Relaxed structures from a DFT study of the P vacancy at the coherent twin boundary on (111) in InP (F-43m); a rotation twin

They can include metastable forms, forms that only their symmetry keeps from distorting, and reference structures, such as a clean host or a free molecule. Many lattices were held, and may come from another functional. Learned potentials proposed many of the starting structures, and made any amorphous part.

A periodic cell with the fault and a point defect at one site (120 In and 119 P atoms, charge +1), relaxed in r2SCAN:
239
Lattice="12.6145 -7.283 0 0 14.566 0 0 0 34.3467" pbc="T T T"
In 8.408 0.002 0
In 4.204 7.288 0
P 12.607 -7.278 2.571
P 6.301 -3.636 2.573
P 10.506 -3.637 2.571
P 4.198 0.005 2.57
P 8.399 0.004 2.579
P 12.606 0.008 2.571
P 2.095 3.648 2.57
P 6.297 3.647 2.571
P 10.504 3.647 2.57
P 4.197 7.292 2.579
P 8.403 7.288 2.571
P 2.096 10.931 2.57
In 8.403 -4.851 3.427
In 12.608 -4.85 3.428
In 2.095 -1.208 3.426
In 6.294 -1.211 3.436
In 10.506 -1.209 3.429
In 4.195 2.432 3.428
In 8.401 2.436 3.427
In 12.607 2.437 3.428
In 2.092 6.075 3.427
In 6.301 6.074 3.429
In 10.505 6.074 3.428
In 4.197 9.723 3.436
P 8.396 -4.848 6.005
P 12.6 -4.85 6.007
P 2.084 -1.204 6.005
P 6.279 -1.211 6.017
P 10.498 -1.209 6.008
P 4.185 2.432 6.007
P 8.394 2.441 6.006
P 12.6 2.442 6.007
P 2.082 6.074 6.006
P 6.295 6.078 6.008
P 10.5 6.077 6.007
P 4.188 9.733 6.017
In 10.498 -6.062 6.865
In 4.17 -2.408 6.901
In 8.39 -2.419 6.86
In 12.597 -2.428 6.874
In 2.082 1.217 6.874
In 6.292 1.222 6.857
In 10.497 1.223 6.854
In 4.188 4.863 6.854
In 8.4 4.869 6.874
In 12.601 4.87 6.873
In 2.087 8.504 6.857
In 6.289 8.509 6.86
P 8.376 -2.417 9.446
P 6.286 1.225 9.443
P 10.489 1.226 9.439
P 4.18 4.865 9.439
P 2.08 8.505 9.443
P 6.279 8.516 9.446
P 12.587 -2.438 9.466
P 2.076 1.223 9.466
P 8.403 4.879 9.466
P 12.591 4.869 9.466
P 10.486 8.509 9.454
P 4.132 12.178 9.502
In 12.586 -4.87 10.333
In 6.273 -1.203 10.295
In 10.484 -1.203 10.282
In 4.186 2.44 10.289
In 8.387 2.442 10.287
In 12.591 2.433 10.289
In 2.076 6.077 10.287
In 6.281 6.083 10.282
In 10.508 6.096 10.332
In 4.175 9.73 10.295
In 8.382 9.723 10.303
In 2.022 13.395 10.401
P 12.576 -4.881 12.926
P 6.262 -1.201 12.876
P 10.476 -1.186 12.86
P 4.186 2.435 12.87
P 8.384 2.444 12.869
P 12.595 2.436 12.87
P 2.072 6.078 12.869
P 6.262 6.082 12.86
P 10.511 6.111 12.925
P 4.168 9.738 12.876
P 8.394 9.716 12.878
P 1.93 13.448 13.024
In 10.494 -3.602 13.717
In 4.143 0.003 13.696
In 8.372 0.016 13.713
In 12.584 0.008 13.716
In 2.072 3.641 13.684
In 6.283 3.659 13.716
In 10.494 3.663 13.684
In 4.168 7.302 13.713
In 8.363 7.274 13.717
In 6.291 10.93 13.71
In 2.065 10.971 13.696
In 12.444 7.378 14.135
P 10.538 -3.711 16.286
P 4.227 -0.029 16.287
P 8.417 -0.042 16.293
P 6.31 3.632 16.297
P 10.458 3.619 16.276
P 2.093 3.695 16.275
P 0.008 7.281 16.297
P 4.242 7.294 16.293
P 8.48 7.29 16.286
P 2.135 10.916 16.287
P 6.312 10.919 16.291
In 10.83 8.31 16.844
In 8.439 -2.485 17.157
In 12.574 -2.427 17.169
In 6.348 1.208 17.17
In 10.506 1.175 17.166
In 4.233 4.876 17.166
In 8.386 4.886 17.169
In 2.125 8.462 17.171
In 6.369 8.496 17.157
In 4.231 12.12 17.2
In 2.396 1.401 17.274
In 12.596 4.507 17.272
P 10.596 -6.118 19.511
P 8.444 -2.449 19.724
P 6.326 1.197 19.738
P 10.524 1.208 19.736
P 0.014 4.849 19.735
P 4.216 4.847 19.736
P 8.421 4.845 19.735
P 2.126 8.488 19.739
P 6.343 8.477 19.725
P 4.246 -2.452 19.755
P 2.104 1.198 19.77
P 0.013 12.145 19.769
In 8.498 -4.907 20.499
In 12.577 -4.867 20.573
In 2.156 -1.246 20.607
In 6.352 -1.232 20.607
In 10.53 -1.223 20.603
In 4.243 2.429 20.617
In 8.425 2.422 20.606
In 2.114 6.058 20.606
In 6.323 6.057 20.603
In 10.503 6.107 20.572
In 0.018 9.677 20.616
In 4.243 9.68 20.607
P 8.455 -4.88 23.094
P 0.007 2.416 23.143
P 10.527 6.071 23.143
P 2.115 -1.22 23.169
P 6.332 -1.226 23.171
P 10.526 -1.221 23.17
P 4.216 2.415 23.177
P 8.422 2.421 23.171
P 2.115 6.064 23.171
P 6.322 6.062 23.17
P 0.017 9.709 23.177
P 4.229 9.698 23.171
In 6.354 -3.667 24.004
In 10.523 -3.655 24.026
In 0.008 -0.003 24.031
In 4.225 -0.017 24.039
In 8.429 -0.006 24.043
In 2.105 3.633 24.027
In 6.322 3.638 24.041
In 10.522 3.645 24.027
In 0.012 7.274 24.041
In 4.22 7.271 24.043
In 8.428 7.282 24.026
In 2.129 10.917 24.039
P 6.33 -3.652 26.588
P 10.522 -3.647 26.604
P 0.011 -0.004 26.607
P 4.218 -0.007 26.613
P 8.422 -0.002 26.617
P 2.11 3.635 26.605
P 6.317 3.637 26.616
P 10.524 3.642 26.605
P 0.011 7.281 26.615
P 4.215 7.277 26.617
P 8.422 7.281 26.604
P 2.117 10.92 26.613
In 8.423 -4.86 27.475
In 2.113 -1.217 27.474
In 6.322 -1.226 27.467
In 10.523 -1.22 27.473
In 0.008 2.424 27.473
In 4.213 2.423 27.474
In 8.423 2.427 27.474
In 2.112 6.063 27.474
In 6.32 6.067 27.474
In 10.522 6.068 27.472
In 0.01 9.71 27.474
In 4.225 9.709 27.467
P 8.416 -4.856 30.047
P 2.108 -1.214 30.045
P 6.313 -1.217 30.04
P 10.518 -1.216 30.045
P 0.005 2.428 30.044
P 4.21 2.428 30.046
P 8.417 2.428 30.046
P 2.109 6.068 30.046
P 6.315 6.07 30.046
P 10.518 6.069 30.044
P 0.006 9.711 30.046
P 4.214 9.712 30.04
In 10.518 -6.069 30.907
In 4.211 -2.428 30.906
In 8.415 -2.427 30.908
In 2.108 1.214 30.907
In 6.314 1.212 30.903
In 10.518 1.212 30.907
In 0.006 4.855 30.908
In 4.212 4.856 30.908
In 8.416 4.856 30.908
In 2.11 8.498 30.903
In 6.313 8.497 30.908
In 0.005 12.139 30.907
P 10.512 -6.067 33.482
P 4.206 -2.425 33.48
P 8.41 -2.425 33.483
P 2.103 1.216 33.481
P 6.308 1.215 33.479
P 10.51 1.215 33.483
P 0 4.858 33.482
P 4.205 4.86 33.483
P 8.41 4.857 33.482
P 2.104 8.499 33.479
P 6.307 8.499 33.483
P 0 12.141 33.481
In 6.307 -3.639 34.342
In 10.512 -3.639 34.341
In 0 0.003 34.34
In 4.205 0.002 34.339
In 2.103 3.645 34.34
In 6.306 3.643 34.34
In 10.512 3.644 34.34
In 0 7.287 34.34
In 8.41 7.285 34.341
In 2.103 10.927 34.339
